Relaxed structures: Fm-3m NaBr(100) on Pm-3m CsBr(110)

3 cells of NaBr(100) on 2 of CsBr(110), with [011] along [001]; the film is strained by +2.5% and −3.3% in the plane and +0.3% along its normal. The learned potential PET-MAD placed the film on the substrate, for up to three pairs of terminations. DFT then relaxed up to 6 Å on each side of the interface, with the rest of the substrate held and the rest of the film rigid, and the same atoms of each slab alone.

The interface (33 Br, 12 Cs and 21 Na atoms), relaxed in r2SCAN+rVV10:
66
Lattice="4.2709 0 0 0 12.0799 0 0 0 50.4" pbc="T T F"
Cs 0 3.019 7.072
Br 2.135 6.035 7.059
Cs 0 9.059 7.072
Br 2.135 12.075 7.059
Cs 0.011 0.009 10.082
Br 2.127 3.018 10.076
Cs 0.011 6.049 10.082
Br 2.127 9.058 10.076
Br 2.135 0 13.112
Cs 0 3.02 13.112
Br 2.135 6.04 13.112
Cs 0 9.06 13.112
Cs 0 0 16.132
Br 2.135 3.02 16.132
Cs 0 6.04 16.132
Br 2.135 9.06 16.132
Br 2.109 0.005 19.071
Cs 4.239 3.051 19.196
Cs 4.243 9.047 19.192
Br 2.103 6.049 19.252
Cs 4.23 0.005 21.945
Br 2.088 2.942 22.269
Cs 4.218 6.04 22.29
Br 2.088 9.148 22.271
Na 2.071 2.117 25.301
Na 2.073 9.936 25.283
Br 4.204 12.068 25.424
Br 4.208 7.941 25.547
Br 4.206 4.112 25.552
Na 2.072 6.025 25.868
Br 2.062 1.999 28.425
Br 2.064 10.058 28.422
Na 4.198 12.067 28.412
Na 4.198 3.982 28.505
Na 4.199 8.077 28.503
Br 2.062 6.03 28.629
Na 2.06 2.003 31.452
Br 4.195 4.016 31.452
Na 2.06 6.03 31.452
Br 4.195 8.043 31.452
Na 2.06 10.056 31.452
Br 4.195 12.07 31.452
Br 2.06 2.003 34.407
Na 4.195 4.016 34.407
Br 2.06 6.03 34.407
Na 4.195 8.043 34.407
Br 2.06 10.056 34.407
Na 4.195 12.07 34.407
Na 2.06 2.003 37.361
Br 4.195 4.016 37.361
Na 2.06 6.03 37.361
Br 4.195 8.043 37.361
Na 2.06 10.056 37.361
Br 4.195 12.07 37.361
Br 2.061 2 40.297
Na 4.204 4.019 40.336
Br 2.061 6.027 40.297
Na 4.204 8.045 40.336
Br 2.061 10.053 40.297
Na 4.204 12.072 40.336
Na 2.063 2 43.199
Na 2.063 6.027 43.199
Na 2.063 10.053 43.199
Br 4.197 4.011 43.332
Br 4.197 8.038 43.332
Br 4.197 12.065 43.332

The strained slab of Fm-3m NaBr(100) alone (21 Br and 21 Na atoms), relaxed in r2SCAN+rVV10:
42
Lattice="4.2709 0 0 0 12.0799 0 0 0 32" pbc="T T F"
Br 4.187 4.01 7.078
Br 4.188 8.038 7.081
Br 4.187 12.065 7.08
Na 2.052 1.998 7.212
Na 2.052 6.026 7.213
Na 2.054 10.053 7.214
Br 2.049 2 10.108
Na 4.186 4.013 10.064
Br 2.05 6.026 10.107
Na 4.185 8.041 10.06
Br 2.049 10.054 10.107
Na 4.185 12.067 10.062
Na 2.049 2.004 13.041
Br 4.184 4.017 13.041
Na 2.049 6.03 13.041
Br 4.184 8.044 13.041
Na 2.049 10.057 13.041
Br 4.184 12.07 13.041
Br 2.049 2.004 15.996
Na 4.184 4.017 15.996
Br 2.049 6.03 15.996
Na 4.184 8.044 15.996
Br 2.049 10.057 15.996
Na 4.184 12.07 15.996
Na 2.049 2.004 18.951
Br 4.184 4.017 18.951
Na 2.049 6.03 18.951
Br 4.184 8.044 18.951
Na 2.049 10.057 18.951
Br 4.184 12.07 18.951
Br 2.05 2.001 21.887
Na 4.194 4.019 21.926
Br 2.05 6.027 21.887
Na 4.194 8.046 21.926
Br 2.05 10.054 21.887
Na 4.194 12.072 21.926
Na 2.052 2.001 24.789
Na 2.052 6.027 24.789
Na 2.052 10.054 24.789
Br 4.187 4.012 24.922
Br 4.187 8.039 24.922
Br 4.187 12.065 24.922
